Relaxed structures from a DFT study of interstitial H in amorphous In-Ga oxide (In:Ga = 2:1)

They can include metastable forms and reference structures, such as a clean host or a free molecule. Learned potentials proposed many of the starting structures, and made any amorphous part.

A periodic cell (Ga24HIn48O108, charge -1), relaxed in HSE06:
181
Lattice="13.2038 0 0 0 13.2038 0 0 0 13.2038" pbc="T T T"
O 11.043 3.038 0.141
In 4.088 5.507 0.06
In 2.475 1.596 0.165
O 0.027 5.711 0.194
In 7.686 5.46 0.286
In 5.584 2.496 0.404
O 8.98 0.47 0.544
O 9.836 5.358 0.599
In 12.478 10.105 0.744
O 3.004 10.383 0.738
Ga 4.862 10.721 0.743
O 5.843 4.479 0.761
In 10.77 12.687 0.909
O 11.986 8.185 1.046
Ga 2.034 11.941 1.026
Ga 12.41 2.067 1.05
O 8.32 3.185 1.175
In 10.185 7.314 1.302
Ga 2.767 8.643 1.326
O 3.643 2.746 1.441
O 6.186 0.948 1.633
O 0.458 11.485 1.734
O 7.411 9.529 1.829
O 2.711 0.171 2.022
O 6.776 6.525 1.988
In 0.038 6.666 1.99
O 3.793 5.371 2.116
O 10.944 10.996 2.117
In 10.075 4.04 2.257
O 11.905 0.603 2.441
In 8.052 1.379 2.445
O 1.328 8.233 2.43
O 5.044 11.164 2.527
O 12.014 3.157 2.655
O 11.42 6.011 2.658
O 4.004 8.443 2.695
In 9.038 10.445 2.702
Ga 2.844 3.78 2.78
Ga 5.625 5.281 2.765
Ga 7.461 7.956 2.856
In 4.834 13.155 2.916
O 9.336 8.155 3.016
O 8.595 12.555 2.997
O 1.428 5.261 3.149
O 1.476 2.541 3.259
O 9.548 2.279 3.52
O 8.966 5.331 3.477
In 2.953 6.825 3.59
In 12.591 11.952 3.596
Ga 2.073 0.89 3.72
O 6.617 3.994 3.654
Ga 11.22 1.612 3.888
H 8.906 12.684 3.899
In 4.78 9.804 4.191
O 6.282 0.749 4.286
In 0.123 3.953 4.276
O 4.793 6.098 4.274
In 0.773 9.588 4.34
O 3.834 3.435 4.355
In 10.47 6.498 4.481
O 6.672 8.354 4.481
O 3.575 0.253 4.582
O 12.029 8.197 4.714
O 9.432 10.471 4.756
O 0.854 13.189 4.755
In 5.691 2.617 4.885
Ga 8.007 4.646 4.919
O 2.787 10.41 4.883
O 11.268 13.106 4.906
O 1.826 7.675 5.09
O 6.319 11.068 5.201
O 12.065 2.513 5.341
O 12.216 5.464 5.398
Ga 10.744 9.292 5.394
Ga 5.556 6.975 5.672
Ga 6.727 12.788 5.694
O 9.549 5.165 5.942
O 4.497 8.488 5.894
In 7.687 9.59 5.889
O 8.393 0.383 5.956
O 7.473 3.143 6.014
O 1.369 4.145 6.042
O 9.552 7.979 5.956
O 7.066 5.915 6.096
In 0.122 7.133 6.149
In 2.542 12.162 6.136
In 3.365 4.164 6.26
In 12.732 0.687 6.449
In 9.978 12.256 6.38
Ga 2.729 8.996 6.517
O 0.746 9.424 6.529
In 11.078 4.026 6.801
O 11.133 10.339 6.849
O 4.902 2.816 6.881
O 4.616 5.691 6.967
Ga 8.342 1.898 7.196
O 8.467 11.06 7.253
O 0.763 12.315 7.391
O 5.958 13.148 7.357
O 3.029 0.539 7.469
In 8.786 6.648 7.479
O 3.211 10.575 7.492
O 10.074 2.384 7.571
In 6.256 4.477 7.717
O 7.527 8.473 7.685
Ga 4.662 1.179 7.814
O 0.554 1.855 7.819
Ga 0.949 3.63 7.811
O 2.466 7.652 7.834
O 11.277 13.081 7.77
In 12.934 10.636 8.012
O 12.913 7.262 8.114
O 12.592 4.415 8.191
O 10.098 5.157 8.431
In 9.738 9.675 8.425
O 2.601 4.206 8.489
O 7.469 3.078 8.641
O 8.339 0.604 8.724
In 3.708 6.271 8.789
In 7.255 11.959 8.829
O 7.416 5.82 8.936
In 1.518 0.427 9.033
O 9.914 7.73 9.101
O 5.778 10.43 9.065
Ga 3.96 10.698 9.12
Ga 1.173 7.863 9.181
In 10.458 1.162 9.279
Ga 6.685 8.811 9.293
In 11.791 5.983 9.369
O 4.895 1.706 9.582
O 5.239 7.605 9.636
O 0.809 9.642 9.556
O 11.385 10.385 9.552
O 5.023 4.8 9.695
O 8.4 10.477 9.838
In 8.835 4.446 9.892
O 3.212 12.305 9.877
In 7.086 1.682 10.116
In 3.573 3.307 10.323
O 2.463 6.986 10.366
O 0.353 12.412 10.392
O 12.211 1.591 10.485
O 1.859 2.054 10.466
Ga 6.294 6.094 10.53
O 6.493 12.868 10.65
O 9.282 2.557 10.654
O 13.043 7.187 10.657
O 3.39 9.872 10.679
O 7.547 8.036 10.809
O 10.312 12.982 10.871
O 12.974 4.442 11.034
O 10.318 5.866 11.042
Ga 9.389 7.552 10.97
In 12.357 9.142 10.959
Ga 0.269 2.673 11.223
In 1.727 11.056 11.167
In 9.84 10.972 11.256
In 4.444 13.201 11.253
Ga 12.127 13.094 11.391
O 7.524 4.96 11.472
In 4.106 8.168 11.523
O 10.405 8.9 11.707
In 1.252 5.938 11.754
O 2.848 4.537 11.936
O 4.171 1.874 12.139
O 5.382 6.598 12.1
O 7.066 1.74 12.222
O 0.588 9.768 12.351
In 11.508 4.926 12.536
O 11.474 11.352 12.553
O 2.32 12.751 12.594
In 9.167 2.301 12.684
In 7.238 12.8 12.725
O 8.295 11.016 12.752
In 7.409 9.11 12.855
O 5.384 9.341 12.888
O 5.235 12.278 13.031
O 12.207 0.559 13.119
O 0.677 2.545 13.134
O 8.582 7.453 13.115
O 2.872 7.385 13.169

A periodic cell (Ga24In48O108), relaxed in r2SCAN:
180
Lattice="13.2038 0 0 0 13.2038 0 0 0 13.2038" pbc="T T T"
O 12.172 0.338 0.037
In 4.112 5.499 0.027
O 11.049 2.975 0.131
In 2.455 1.433 0.235
O 0.082 5.611 0.185
In 7.71 5.389 0.29
O 8.912 0.565 0.38
In 5.562 2.458 0.417
O 9.905 5.34 0.529
Ga 4.806 10.744 0.647
O 2.968 10.298 0.726
O 5.82 4.452 0.756
In 12.422 10.059 0.946
Ga 12.378 1.983 1.023
O 12.063 8.08 0.968
In 10.518 12.645 1.072
O 8.278 3.261 1.152
In 10.219 7.293 1.257
Ga 2.847 8.551 1.299
Ga 1.974 11.762 1.251
O 6.242 0.807 1.524
O 3.687 2.532 1.563
O 7.475 9.474 1.883
O 6.77 6.523 1.95
In 0.067 6.577 1.97
O 2.662 0.047 2.128
O 3.791 5.281 2.098
In 10.059 4.032 2.206
O 1.395 8.145 2.416
O 0.68 10.999 2.373
O 5.05 11.152 2.439
O 11.864 0.676 2.459
In 8.074 1.204 2.51
O 11.201 10.903 2.524
O 11.427 5.973 2.644
O 8.981 12.508 2.633
O 11.994 3.168 2.683
Ga 5.661 5.227 2.715
O 4.044 8.373 2.694
Ga 2.848 3.701 2.777
In 9.08 10.46 2.788
Ga 7.55 7.881 2.874
In 4.828 13.144 2.879
O 9.43 8.123 3.036
O 1.443 5.216 3.136
O 1.453 2.486 3.274
O 8.893 5.356 3.387
O 9.493 2.318 3.527
In 12.521 12.21 3.545
O 6.617 3.914 3.602
In 3.016 6.714 3.583
Ga 2.112 0.878 3.785
Ga 11.18 1.723 3.913
In 4.859 9.782 4.104
O 6.372 0.74 4.174
O 4.879 6.061 4.246
In 1.096 9.437 4.162
In 0.125 3.977 4.281
O 3.814 3.432 4.367
In 10.448 6.412 4.431
O 6.743 8.33 4.493
O 12.313 8.558 4.514
O 3.652 0.316 4.635
O 0.874 13.07 4.744
Ga 8.015 4.557 4.844
O 9.409 10.393 4.849
O 2.87 10.466 4.756
In 5.664 2.574 4.864
O 11.308 13.172 4.963
O 1.95 7.617 5.114
O 6.331 11.117 5.117
Ga 10.841 9.278 5.346
O 12.08 2.546 5.373
O 12.268 5.593 5.359
Ga 5.614 6.971 5.642
Ga 6.767 12.826 5.654
O 9.58 5.001 5.83
O 8.418 0.413 5.942
O 4.567 8.516 5.873
In 7.623 9.661 5.914
O 7.452 3.106 5.987
O 1.36 4.082 6.044
O 9.92 7.801 5.967
O 7.132 5.901 6.054
In 0.13 7.266 6.113
In 2.56 12.137 6.152
In 3.36 4.177 6.274
In 9.962 12.239 6.335
O 0.875 9.564 6.391
In 12.702 0.708 6.523
Ga 2.813 8.986 6.532
In 11.122 4.015 6.815
O 11.18 10.329 6.83
O 4.902 2.824 6.875
O 4.643 5.721 6.934
Ga 8.381 1.904 7.18
O 8.468 11.081 7.273
O 5.962 13.161 7.308
In 8.813 6.612 7.407
O 0.774 12.337 7.409
O 3.009 0.566 7.458
O 3.269 10.584 7.478
O 10.134 2.34 7.572
In 6.279 4.472 7.684
O 7.635 8.476 7.654
Ga 4.662 1.183 7.775
Ga 0.944 3.672 7.843
O 2.47 7.684 7.844
O 11.274 12.998 7.796
O 0.472 1.905 7.907
In 12.942 10.644 8.039
O 12.644 4.601 8.143
O 12.881 7.515 8.074
O 10.101 5.155 8.351
In 9.785 9.653 8.421
O 2.616 4.227 8.488
O 7.513 3.074 8.594
O 8.375 0.582 8.712
In 3.749 6.29 8.776
In 7.27 11.956 8.833
O 7.447 5.818 8.897
In 1.514 0.429 9.045
O 5.779 10.433 9.032
O 9.958 7.689 9.103
Ga 3.954 10.692 9.149
Ga 1.191 7.915 9.208
In 10.464 1.094 9.298
In 11.73 6.166 9.27
Ga 6.776 8.854 9.299
O 4.909 1.698 9.557
O 5.278 7.645 9.591
O 0.844 9.697 9.611
O 11.392 10.371 9.588
O 5.06 4.804 9.674
O 8.362 10.367 9.826
In 8.874 4.439 9.853
O 3.177 12.31 9.898
In 7.137 1.7 10.092
In 3.597 3.316 10.322
O 2.497 7.001 10.358
O 0.328 12.435 10.427
O 1.89 2.029 10.456
Ga 6.363 6.125 10.507
O 12.178 1.642 10.574
O 9.289 2.525 10.613
O 13.076 7.213 10.633
O 6.552 12.879 10.635
O 3.387 9.893 10.719
O 7.547 7.941 10.791
O 10.389 12.872 10.892
O 13.049 4.419 11.003
O 10.35 5.823 10.99
Ga 9.381 7.491 10.991
In 12.354 9.153 11.032
In 4.522 0.081 11.112
Ga 0.333 2.668 11.238
In 9.763 10.917 11.334
In 1.723 11.1 11.258
O 7.563 4.937 11.448
Ga 12.149 13.175 11.441
In 4.137 8.155 11.476
In 1.276 5.924 11.729
O 10.39 8.841 11.711
O 2.859 4.506 11.931
O 5.416 6.591 12.074
O 4.095 1.839 12.161
O 6.975 1.817 12.17
In 11.556 4.859 12.479
O 0.471 9.921 12.469
In 9.097 2.391 12.652
O 8.117 11 12.702
O 1.998 12.622 12.831
In 7.152 12.843 12.794
In 7.378 9.058 12.931
O 5.345 9.289 12.917
O 5.089 12.302 12.935
O 11.068 11.117 12.983
O 2.869 7.329 13.132
O 8.584 7.406 13.101
O 0.673 2.442 13.153
